Relaxed structures: Fd-3m CoAl2O4(110) on F-43m AlAs(110)

1 cell of CoAl2O4(110) on 2 of AlAs(110), with [1-10] along [001]; the film is strained by −0.7% and −0.7% in the plane and +0.5% along its normal. The learned potential PET-MAD placed the film on the substrate, for up to three pairs of terminations. DFT then relaxed up to 6 Å on each side of the interface, with the rest of the substrate held and the rest of the film rigid, and the same atoms of each slab alone.

The interface (46 Al, 18 As, 14 Co and 56 O atoms), relaxed in r2SCAN+rVV10:
134
Lattice="0 5.6672 0 -8.0146 0 0 0 0 51.2" pbc="T T F"
As -6.015 4.08 6.618
As -2.008 4.08 6.618
Al -4.011 5.238 7.298
Al -0.003 5.238 7.298
Al -6.01 2.849 8.74
Al -2.003 2.849 8.74
As -4.008 1.425 8.854
As -0.001 1.425 8.854
As -6.01 4.222 10.817
As -2.003 4.222 10.817
Al -8.013 5.653 10.857
Al -4.006 5.653 10.857
As -4.007 1.417 12.839
As 0 1.417 12.839
Al -6.011 2.834 12.839
Al -2.004 2.834 12.839
Al -4.007 0 14.843
Al 0 0 14.843
As -6.011 4.25 14.843
As -2.004 4.25 14.843
As -4.007 1.417 16.847
As 0 1.417 16.847
Al -6.011 2.834 16.847
Al -2.004 2.834 16.847
As -2.01 4.249 18.836
Al 0 5.656 18.826
Al -4.006 0.004 18.854
As -6.004 4.243 18.864
As -0.018 1.417 20.799
As -4.003 1.411 20.879
Al -6.022 2.812 20.862
Al -2.004 2.873 20.868
Al -0.077 5.548 22.689
Al -3.805 5.519 22.756
As -1.951 4.032 22.991
As -6.013 4.128 22.971
O -7.652 0.885 24.11
O -4.064 0.713 24.4
Al -5.958 0.687 24.5
Co -6.872 3.607 25.474
Co -0.893 0.823 25.612
O -5.721 2.043 25.712
Al -3.825 2.112 25.826
O -2.078 2.29 25.797
O -2.071 5.019 25.889
Al -3.827 5.131 25.913
O -5.749 5.176 25.855
O -3.845 3.608 26.872
Al -1.817 3.622 27.019
O -4.048 0.819 27.09
Al -5.92 0.805 27.222
O -7.951 3.623 27.202
O -7.775 0.803 27.288
Al -7.9 2.221 28.546
Al -7.898 5.042 28.541
Co -2.81 0.794 28.618
O -6.002 2.07 28.586
O -1.759 2.398 28.552
Co -4.869 3.636 28.564
O -1.758 4.859 28.566
O -5.999 5.204 28.599
O -7.78 0.796 29.823
O -7.998 3.635 29.823
Al -5.886 0.798 29.995
Al -1.878 3.632 29.994
O -3.99 0.801 30.165
O -3.774 3.63 30.165
Co -0.859 0.806 31.428
O -5.776 2.05 31.428
Al -3.881 2.216 31.428
O -1.987 2.381 31.428
Co -6.905 3.624 31.428
O -1.974 4.898 31.428
Al -3.882 5.049 31.428
O -5.789 5.2 31.428
O -3.99 0.801 32.691
O -3.773 3.629 32.691
Al -5.885 0.799 32.861
Al -1.878 3.632 32.863
O -7.781 0.796 33.032
O -7.997 3.635 33.033
Co -2.897 0.791 34.296
O -5.981 2.064 34.296
Al -7.889 2.216 34.296
O -1.782 2.366 34.296
Co -4.866 3.64 34.296
O -1.768 4.884 34.296
Al -7.889 5.049 34.296
O -5.995 5.215 34.296
O -7.78 0.796 35.559
O -7.998 3.635 35.559
Al -5.886 0.798 35.731
Al -1.878 3.632 35.729
O -3.99 0.801 35.901
O -3.774 3.63 35.9
Co -0.859 0.806 37.164
O -5.776 2.05 37.163
Al -3.881 2.216 37.164
O -1.987 2.381 37.163
Co -6.905 3.624 37.164
O -1.974 4.898 37.164
Al -3.882 5.049 37.164
O -5.789 5.2 37.164
O -3.99 0.801 38.427
O -3.773 3.629 38.427
Al -5.885 0.799 38.597
Al -1.878 3.632 38.599
O -7.781 0.796 38.768
O -7.997 3.635 38.769
Co -2.804 0.798 39.963
O -5.992 2.08 40.001
Al -7.918 2.202 40.037
O -1.772 2.394 40.028
Co -4.826 3.632 40.043
O -1.773 4.869 40.031
Al -7.917 5.062 40.037
O -5.99 5.185 40.002
O -7.752 0.799 41.315
O -7.998 3.633 41.307
Al -5.902 0.799 41.356
O -4.03 0.798 41.479
Al -1.83 3.633 41.61
O -3.796 3.633 41.756
Co -6.796 3.632 42.71
O -5.697 2.119 42.824
Al -3.755 2.079 42.758
O -2.005 2.275 42.824
O -2.006 4.989 42.829
O -5.696 5.146 42.829
Al -3.756 5.185 42.76
Co -0.815 0.798 43.281
Al -5.876 0.801 44.06
O -4.062 0.801 44.105
O -7.464 0.803 44.601

The strained slab of Fd-3m CoAl2O4(110) alone (28 Al, 14 Co and 56 O atoms), relaxed in r2SCAN+rVV10:
98
Lattice="0 5.6672 0 -8.0146 0 0 0 0 34.56" pbc="T T F"
O -7.455 0.798 6.975
Al -5.861 0.8 7.513
O -4.051 0.8 7.459
Co -0.763 0.8 8.355
O -5.692 2.122 8.749
O -5.691 5.144 8.749
Al -3.737 2.082 8.801
O -1.982 2.274 8.751
Co -6.849 3.634 8.767
O -1.982 4.992 8.751
Al -3.737 5.185 8.801
O -3.773 3.633 9.803
Al -1.815 3.633 9.969
O -4.018 0.8 10.078
Al -5.889 0.8 10.206
O -7.746 0.8 10.253
O -7.978 3.633 10.267
Al -7.903 2.207 11.538
O -1.758 2.4 11.542
Co -4.819 3.633 11.509
O -1.759 4.865 11.54
Al -7.902 5.059 11.537
Co -2.802 0.799 11.608
O -5.985 2.074 11.572
O -5.983 5.193 11.571
O -7.773 0.797 12.808
O -7.99 3.635 12.807
Al -5.878 0.799 12.979
Al -1.87 3.633 12.978
O -3.983 0.802 13.15
O -3.766 3.631 13.149
Co -0.852 0.807 14.412
O -5.768 2.051 14.412
Al -3.874 2.217 14.412
O -1.98 2.382 14.412
Co -6.897 3.625 14.412
O -1.966 4.899 14.412
Al -3.874 5.05 14.412
O -5.781 5.2 14.412
O -3.983 0.802 15.675
O -3.765 3.63 15.676
Al -5.878 0.8 15.846
Al -1.871 3.633 15.847
O -7.773 0.797 16.017
O -7.99 3.636 16.017
Co -2.89 0.791 17.28
O -5.974 2.065 17.28
Al -7.881 2.217 17.28
O -1.774 2.367 17.28
Co -4.859 3.64 17.28
O -1.761 4.885 17.28
Al -7.881 5.05 17.28
O -5.987 5.216 17.28
O -7.773 0.797 18.544
O -7.99 3.635 18.543
Al -5.878 0.799 18.715
Al -1.87 3.633 18.714
O -3.983 0.802 18.885
O -3.766 3.631 18.885
Co -0.852 0.807 20.148
O -5.768 2.051 20.148
Al -3.874 2.217 20.148
O -1.98 2.382 20.148
Co -6.897 3.625 20.148
O -1.966 4.899 20.148
Al -3.874 5.05 20.148
O -5.781 5.2 20.148
O -3.983 0.802 21.411
O -3.765 3.63 21.412
Al -5.878 0.8 21.582
Al -1.871 3.633 21.583
O -7.773 0.797 21.753
O -7.99 3.636 21.753
Co -2.797 0.798 22.947
O -5.985 2.081 22.985
Al -7.911 2.203 23.022
O -1.764 2.395 23.012
Co -4.819 3.633 23.028
O -1.766 4.869 23.016
Al -7.91 5.063 23.022
O -5.982 5.186 22.986
O -7.744 0.799 24.3
Al -5.895 0.8 24.34
O -7.991 3.633 24.292
O -4.023 0.798 24.463
Al -1.823 3.634 24.595
O -3.788 3.634 24.741
Al -3.747 2.08 25.743
Co -6.789 3.633 25.694
Al -3.748 5.186 25.744
O -5.689 2.119 25.808
O -1.998 2.276 25.809
O -1.998 4.989 25.813
O -5.689 5.147 25.813
Co -0.807 0.799 26.266
Al -5.868 0.802 27.044
O -4.055 0.801 27.089
O -7.456 0.803 27.586
